Relaxed surfaces of YPt2Si (Pnma)

Miller indices refer to the conventional cell with roughly a = 7.3 Å, b = 7.0 Å, c = 5.5 Å. A slab's termination, or an adsorbate's site, needn't be the most stable one. Unless it was free, the lattice is the bulk crystal's, which may come from another functional.

A (101) slab (24 Pt, 12 Si and 12 Y atoms), relaxed in r2SCAN:
48
Lattice="6.9267 0 0 0 9.1543 0 0 0 27.533" pbc="T T F"
Y 5.195 7.395 7.788
Y 1.732 2.932 8.039
Pt 3.849 0.823 8.332
Pt 6.541 0.823 8.332
Si 1.732 5.874 8.371
Si 5.195 2.796 9.013
Pt 3.809 4.84 8.996
Pt 6.581 4.84 8.996
Si 1.732 0.251 9.171
Pt 0.343 7.495 9.758
Pt 3.12 7.495 9.758
Si 5.195 6.467 10.528
Pt 0.358 2.463 10.6
Pt 3.105 2.463 10.6
Y 5.195 0.346 10.872
Y 1.732 5.123 11.161
Y 5.195 3.932 11.971
Y 1.732 8.855 12.209
Pt 3.821 6.741 12.587
Pt 6.569 6.741 12.587
Si 1.732 2.617 12.666
Pt 3.817 1.553 13.385
Pt 6.573 1.553 13.385
Si 5.195 8.633 13.704
Si 1.732 6.358 13.829
Pt 0.353 4.284 14.148
Pt 3.11 4.284 14.148
Si 5.195 3.219 14.867
Pt 0.358 8.25 14.946
Pt 3.105 8.25 14.946
Y 5.195 6.135 15.324
Y 1.732 1.905 15.562
Y 5.195 0.713 16.372
Y 1.732 5.491 16.661
Pt 3.821 3.373 16.933
Pt 6.569 3.373 16.933
Si 1.732 8.523 17.005
Pt 3.807 7.496 17.775
Pt 6.583 7.496 17.775
Si 5.195 5.585 18.362
Pt 0.346 0.996 18.537
Pt 3.117 0.996 18.537
Si 1.732 3.04 18.52
Pt 0.386 5.013 19.201
Pt 3.077 5.013 19.201
Si 5.195 9.116 19.163
Y 5.195 2.904 19.494
Y 1.732 7.595 19.745

A (110) slab (24 Pt, 12 Si and 12 Y atoms), relaxed in r2SCAN:
48
Lattice="5.5113 0 0 0 10.07 0 0 0 29.0926" pbc="T T F"
Si 4.733 9.878 7.793
Pt 3.234 1.654 7.897
Y 4.708 4.414 8.162
Pt 5.001 7.402 8.196
Y 1.968 8.962 8.249
Pt 1.932 5.895 8.427
Pt 0.558 1.478 8.844
Si 1.952 3.54 8.821
Si 3.457 7.138 10.006
Pt 5.08 9.184 10.277
Y 3.513 1.64 10.612
Pt 3.297 4.68 10.681
Pt 0.529 3.369 10.863
Y 0.713 6.412 10.905
Pt 2.295 8.876 11.265
Si 0.766 0.873 11.394
Si 4.763 4.507 12.659
Pt 3.232 6.524 12.727
Pt 4.989 1.982 13.187
Y 4.762 9.043 13.183
Pt 2.247 0.647 13.335
Y 2.007 3.717 13.418
Pt 0.487 6.235 13.881
Si 2.008 8.261 13.933
Si 3.503 1.809 15.159
Pt 5.025 3.835 15.212
Y 3.504 6.353 15.675
Pt 3.264 9.423 15.758
Y 0.749 1.027 15.909
Pt 0.523 8.088 15.906
Pt 2.279 3.546 16.365
Si 0.748 5.563 16.434
Si 4.745 9.197 17.699
Pt 3.216 1.194 17.828
Y 4.798 3.658 18.188
Pt 4.983 6.701 18.229
Pt 2.214 5.39 18.412
Y 1.998 8.43 18.48
Pt 0.431 0.886 18.815
Si 2.055 2.932 19.086
Pt 4.953 8.592 20.248
Si 3.559 6.53 20.272
Pt 3.579 4.175 20.666
Y 3.543 1.107 20.843
Pt 0.511 2.668 20.896
Y 0.804 5.656 20.93
Pt 2.278 8.416 21.195
Si 0.779 0.192 21.3

A (211) slab (32 Pt, 16 Si and 16 Y atoms), relaxed in r2SCAN:
64
Lattice="8.8517 0 0 -1.9887 11.3059 0 0 0 26.4699" pbc="T T F"
Pt 1.671 1.168 7.93
Si 5.13 9.619 8.15
Y 3.096 7.61 8.532
Si 1.111 3.418 8.571
Si 0.939 10.546 8.571
Pt -1.463 10.021 8.676
Pt 7.295 4.111 8.891
Pt 0.6 5.76 8.88
Y 4.123 2.072 8.962
Y 7.986 1.197 9.262
Pt 3.175 10.678 9.282
Y 6.921 7.163 9.378
Pt 3.021 4.687 9.487
Pt 0.679 8.51 9.688
Si 5.332 4.611 10.044
Pt 1.705 2.139 10.646
Pt 5.172 9.305 10.562
Si 1.718 6.546 10.838
Pt 4.138 6.686 11.114
Pt 6.092 2.643 11.285
Y -0.158 4.274 11.325
Si 6.275 0.161 11.465
Y -0.999 10.231 11.544
Pt 3.865 0.709 11.592
Y 2.539 9.152 12.009
Pt -0.414 7.354 12.079
Si 6.104 7.821 12.244
Pt 8.291 1.347 12.341
Y 3.525 3.806 12.287
Pt 6.143 5.354 12.444
Si 1.867 1.392 12.933
Pt 1.709 6.017 13.179
Pt 5.154 10.014 13.291
Si 6.985 3.334 13.537
Pt 0.72 10.677 14.026
Pt 0.561 3.379 14.129
Y 5.326 0.92 14.182
Si 0.759 8.211 14.226
Pt 7.277 8.678 14.391
Y 4.324 6.88 14.461
Pt 4.987 4.017 14.878
Y -0.99 5.8 14.926
Si 2.576 4.565 15.005
Y 0.158 0.452 15.145
Pt 2.759 2.082 15.185
Pt 2.725 9.345 15.356
Si 5.145 9.485 15.632
Pt 7.147 2.586 15.824
Pt 1.691 6.727 15.908
Si 3.52 0.114 16.426
Pt 6.184 7.521 16.781
Pt 5.831 0.039 16.983
Y -0.058 8.868 17.092
Y 0.866 3.528 17.208
Pt 3.688 5.354 17.188
Y 4.729 2.654 17.508
Pt 1.557 0.614 17.579
Pt 6.263 10.271 17.59
Pt -0.526 6.01 17.794
Si 7.74 1.308 17.899
Si 5.924 5.485 17.899
Y 3.767 8.421 17.938
Si 1.733 6.412 18.32
Pt 7.181 3.558 18.54

A (100) slab (16 Pt, 8 Si and 8 Y atoms), relaxed in r2SCAN:
32
Lattice="5.5113 0 0 0 6.9267 0 0 0 29.5292" pbc="T T F"
Y 0.983 1.732 7.869
Si 2.026 5.195 8.318
Pt 3.239 0.322 8.88
Pt 3.239 3.142 8.88
Pt 0.576 3.823 9.818
Pt 0.576 6.567 9.818
Si 4.803 1.732 10.166
Y 3.522 5.195 10.916
Y 2.032 1.732 11.296
Si 0.755 5.195 11.996
Pt 4.995 0.358 12.407
Pt 4.995 3.105 12.407
Pt 2.244 3.821 13.456
Pt 2.244 6.569 13.456
Si 3.508 1.732 13.87
Y 4.757 5.195 14.569
Y 0.754 1.732 14.96
Si 2.003 5.195 15.659
Pt 3.267 0.357 16.073
Pt 3.267 3.106 16.073
Pt 0.516 3.822 17.122
Pt 0.516 6.568 17.122
Si 4.757 1.732 17.533
Y 3.479 5.195 18.234
Y 1.99 1.732 18.613
Si 0.708 5.195 19.363
Pt 4.935 0.36 19.711
Pt 4.935 3.104 19.711
Pt 2.273 3.785 20.649
Pt 2.273 6.605 20.649
Si 3.485 1.732 21.211
Y 4.528 5.195 21.661

A (201) slab (32 Pt, 16 Si and 16 Y atoms), relaxed in r2SCAN:
64
Lattice="6.9267 0 0 0 13.2259 0 0 0 27.1903" pbc="T T F"
Si 1.732 0.812 7.616
Pt 3.814 1.88 7.851
Pt 6.576 1.88 7.851
Y 1.732 3.845 8.297
Pt 0.324 12.28 8.453
Pt 3.139 12.28 8.453
Si 5.195 10.979 8.597
Y 1.732 9.775 8.833
Si 5.195 3.52 9.136
Si 1.732 6.776 9.315
Y 5.195 8.11 9.337
Pt 3.814 5.477 9.766
Pt 6.576 5.477 9.766
Y 5.195 0.509 9.976
Pt 0.347 2.672 10.542
Pt 3.116 2.672 10.542
Pt 3.813 10.613 10.706
Pt 6.577 10.613 10.706
Y 1.732 12.776 10.975
Pt 0.345 7.782 11.355
Pt 3.118 7.782 11.355
Si 5.195 6.484 11.724
Y 1.732 5.072 11.792
Si 1.732 9.835 11.757
Y 5.195 3.596 12.281
Si 5.195 12.022 12.415
Si 1.732 2.12 12.472
Pt 3.821 0.841 12.814
Pt 6.569 0.841 12.814
Y 5.195 9.146 13.03
Pt 0.358 11.223 13.44
Pt 3.105 11.223 13.44
Pt 3.821 6.043 13.751
Pt 6.569 6.043 13.751
Y 1.732 8.119 14.161
Pt 0.358 3.199 14.376
Pt 3.106 3.199 14.376
Si 5.195 1.92 14.719
Si 1.732 5.244 14.775
Y 1.732 0.443 14.909
Si 5.195 7.431 15.434
Y 5.195 12.194 15.398
Si 1.732 10.782 15.466
Pt 3.809 9.484 15.835
Pt 6.581 9.484 15.835
Y 5.195 4.489 16.215
Pt 0.35 6.652 16.484
Pt 3.114 6.652 16.484
Pt 3.811 1.368 16.648
Pt 6.579 1.368 16.648
Y 1.732 3.531 17.214
Pt 0.351 11.788 17.425
Pt 3.112 11.788 17.425
Y 1.732 9.155 17.854
Si 5.195 10.489 17.875
Si 1.732 0.52 18.054
Y 5.195 7.491 18.358
Si 1.732 6.287 18.593
Pt 3.788 4.985 18.738
Pt 6.602 4.985 18.738
Y 5.195 0.194 18.893
Pt 0.351 2.159 19.34
Pt 3.113 2.159 19.34
Si 5.195 3.228 19.574
